Relaxed surfaces of Mg6Ga2N (P4/mmm)

Miller indices refer to the conventional cell with roughly a = 4.3 Å, c = 8.4 Å. A slab's termination, or an adsorbate's site, needn't be the most stable one. Unless it was free, the lattice is the bulk crystal's, which may come from another functional.

A (100) slab (6 Ga, 18 Mg and 3 N atoms), relaxed in r2SCAN with the first 9 atoms held:
27
Lattice="4.2956 0 0 0 8.4992 0 0 0 25.0591" pbc="T T F"
N 0 0 11.456
Mg 2.148 0 11.456
Mg 0 2.086 11.456
Mg 2.148 4.25 11.456
Mg 0 6.413 11.456
Mg 0 0 13.603
Ga 2.148 2.276 13.603
Mg 0 4.25 13.603
Ga 2.148 6.223 13.603
Mg 2.148 4.25 7.063
N 0 0 7.242
Mg 0 2.051 7.176
Mg 0 6.448 7.176
Mg 2.148 0 7.326
Mg 0 0 9.347
Ga 2.148 2.293 9.263
Mg 0 4.25 9.287
Ga 2.148 6.207 9.263
N 0 0 15.741
Mg 2.148 0 15.702
Mg 0 2.093 15.767
Mg 2.148 4.25 15.775
Mg 0 6.407 15.767
Ga 2.148 2.277 17.828
Ga 2.148 6.222 17.828
Mg 0 0 17.887
Mg 0 4.25 18.138

A (001) slab (4 Ga, 12 Mg and 2 N atoms), relaxed in r2SCAN with the first 9 atoms held:
18
Lattice="4.2956 0 0 0 4.2956 0 0 0 29.2323" pbc="T T F"
Ga 2.148 2.148 11.297
Mg 0 0 11.487
N 0 0 13.573
Mg 2.148 0 13.573
Mg 0 2.148 13.573
Mg 0 0 15.659
Ga 2.148 2.148 15.849
Mg 2.148 0 17.823
Mg 0 2.148 17.823
Mg 0 0 7.044
Ga 2.148 2.148 7.343
Mg 2.148 0 9.319
Mg 0 2.148 9.319
Ga 2.148 2.148 19.853
Mg 0 0 19.994
Mg 2.148 0 22.049
Mg 0 2.148 22.049
N 0 0 22.101

A (111) slab (8 Ga, 24 Mg and 4 N atoms), relaxed in r2SCAN with the first 12 atoms held:
36
Lattice="6.075 0 0 3.0375 9.0257 0 0 0 25.7612" pbc="T T F"
Mg 1.519 2.468 11.45
Mg 4.556 2.468 11.45
N 3.037 6.981 11.45
Ga 3.037 0.099 12.217
Mg 3.037 8.946 12.153
Mg 4.556 6.47 12.881
Mg 7.594 6.47 12.881
Ga 3.037 3.815 13.545
Mg 6.075 3.995 13.609
Mg 1.519 1.446 14.311
Mg 4.556 1.446 14.311
N 6.075 5.959 14.311
Mg 7.965 8.277 7.701
Ga 2.988 5.733 7.811
Mg 5.949 6.117 7.831
Mg 1.47 3.542 8.445
Mg 4.516 3.506 8.425
N 6.184 7.946 8.732
Mg 2.958 0.89 9.21
Ga 6.077 1.26 9.27
Mg 4.343 7.564 9.782
Mg 7.373 7.334 10.276
Ga 6.048 4.781 10.681
Mg 3.06 5.018 10.717
Mg 6.097 7.922 15.044
Ga 3.01 8.16 15.08
Mg 4.336 5.607 15.486
Mg 7.38 5.377 15.979
Ga 6.077 2.654 16.491
Mg 2.958 3.025 16.552
N 3.147 4.994 17.029
Mg 1.47 0.372 17.316
Mg 4.516 0.409 17.337
Mg 2.912 6.823 17.93
Ga 6.026 7.207 17.95
Mg 4.928 4.663 18.06

A (112) slab (20 Ga, 60 Mg and 10 N atoms), relaxed in r2SCAN with the first 20 atoms held:
90
Lattice="6.075 0 0 0 20.8942 0 0 0 26.6757" pbc="T T F"
N 0 6.915 12.102
N 0 17.362 12.102
Ga 0 3.296 13.25
Ga 0 13.743 13.25
Mg 1.519 0.808 13.338
Mg 4.556 0.808 13.338
Mg 1.519 6.031 13.338
Mg 4.556 6.031 13.338
Mg 0 8.612 13.315
Mg 1.519 11.255 13.338
Mg 4.556 11.255 13.338
Mg 1.519 16.478 13.338
Mg 4.556 16.478 13.338
Mg 0 19.059 13.315
Mg 3.037 3.451 13.36
Ga 3.037 8.766 13.426
Mg 3.037 13.898 13.36
Ga 3.037 19.214 13.426
N 3.037 5.148 14.573
N 3.037 15.595 14.573
Mg 1.499 4.482 8.215
Mg 4.576 4.482 8.215
Mg 1.512 14.72 8.215
Mg 4.563 14.72 8.215
Mg 0 1.812 8.269
Ga 0 6.917 8.258
Mg 0 12.069 8.306
Ga 0 17.124 8.253
Mg 1.506 19.654 8.307
Mg 4.569 19.654 8.307
Mg 3.037 6.969 8.424
Ga 3.037 12.22 8.404
Mg 3.037 17.231 8.439
Ga 3.037 2.096 8.485
Mg 1.488 9.495 8.484
Mg 4.587 9.495 8.484
N 0 20.807 8.793
N 3.037 19.054 9.612
N 3.037 8.669 9.654
Ga 0 0.182 10.737
Ga 3.037 5.054 10.708
Ga 3.037 15.438 10.717
Mg 3.037 20.835 10.747
Mg 0 5.249 10.849
Mg 1.518 13.021 10.843
Mg 4.557 13.021 10.843
Mg 0 15.661 10.835
Mg 1.527 2.654 10.893
Mg 4.548 2.654 10.893
Mg 1.52 7.771 10.88
Mg 4.555 7.771 10.88
Mg 3.037 10.372 10.859
Ga 0 10.54 10.903
Mg 1.558 18.156 10.894
Mg 4.517 18.156 10.894
Mg 1.48 4.354 15.782
Mg 4.595 4.354 15.782
Mg 3.037 6.849 15.841
Mg 1.519 9.489 15.833
Mg 4.556 9.489 15.833
Ga 3.037 11.97 15.773
Mg 0 12.138 15.816
Mg 1.518 14.739 15.796
Mg 4.557 14.739 15.796
Mg 3.037 17.26 15.827
Mg 1.511 19.856 15.782
Mg 4.564 19.856 15.782
Ga 3.037 1.433 15.938
Mg 0 1.675 15.929
Ga 0 7.072 15.959
Ga 0 17.455 15.968
N 0 13.841 17.022
N 0 3.455 17.064
N 3.037 1.702 17.883
Mg 0 5.278 18.237
Mg 1.55 13.015 18.192
Mg 4.525 13.015 18.192
Ga 0 20.414 18.191
Ga 0 10.29 18.272
Mg 0 15.541 18.251
Mg 1.531 2.855 18.369
Mg 4.544 2.855 18.369
Ga 3.037 5.386 18.422
Mg 3.037 10.441 18.37
Ga 3.037 15.593 18.418
Mg 3.037 20.698 18.406
Mg 1.525 7.79 18.461
Mg 4.55 7.79 18.461
Mg 1.539 18.028 18.461
Mg 4.536 18.028 18.461

A (201) slab (10 Ga, 30 Mg and 5 N atoms), relaxed in r2SCAN with the first 18 atoms held:
45
Lattice="4.2956 0 0 0 17.5328 0 0 0 25.2153" pbc="T T F"
Mg 0 0.97 10.795
Ga 2.148 9.921 10.841
Mg 2.148 3.068 11.325
Mg 0 11.834 11.325
Ga 2.148 13.747 11.808
Mg 0 5.165 11.855
N 0 7.188 12.366
Mg 2.148 7.188 12.366
Mg 0 15.954 12.366
Ga 2.148 0.628 12.924
Mg 0 9.21 12.877
Mg 0 2.541 13.407
Mg 2.148 11.308 13.407
Ga 2.148 4.454 13.891
Mg 0 13.405 13.937
Mg 0 6.661 14.448
N 0 15.428 14.448
Mg 2.148 15.428 14.448
Mg 2.148 3.994 7.175
Mg 0 6.174 7.768
N 0 8.171 8.296
Mg 0 17.354 8.283
Mg 2.148 8.142 8.39
Ga 2.148 1.613 8.68
Mg 0 10.178 8.749
Mg 0 3.46 9.141
Mg 2.148 12.35 9.168
Ga 2.148 5.468 9.76
Mg 0 14.417 9.828
N 0 16.449 10.233
Mg 0 7.677 10.337
Mg 2.148 16.515 10.333
Mg 0 17.452 14.944
Ga 2.148 8.998 15.235
Mg 2.148 2.031 15.413
Mg 0 10.94 15.729
Ga 2.148 12.83 15.873
Mg 2.148 6.098 16.412
N 0 6.143 16.479
Mg 0 14.964 16.532
Mg 0 4.065 16.555
Mg 0 8.141 16.895
Ga 2.148 17.17 16.932
Mg 0 1.081 17.854
Ga 2.148 2.777 18.054
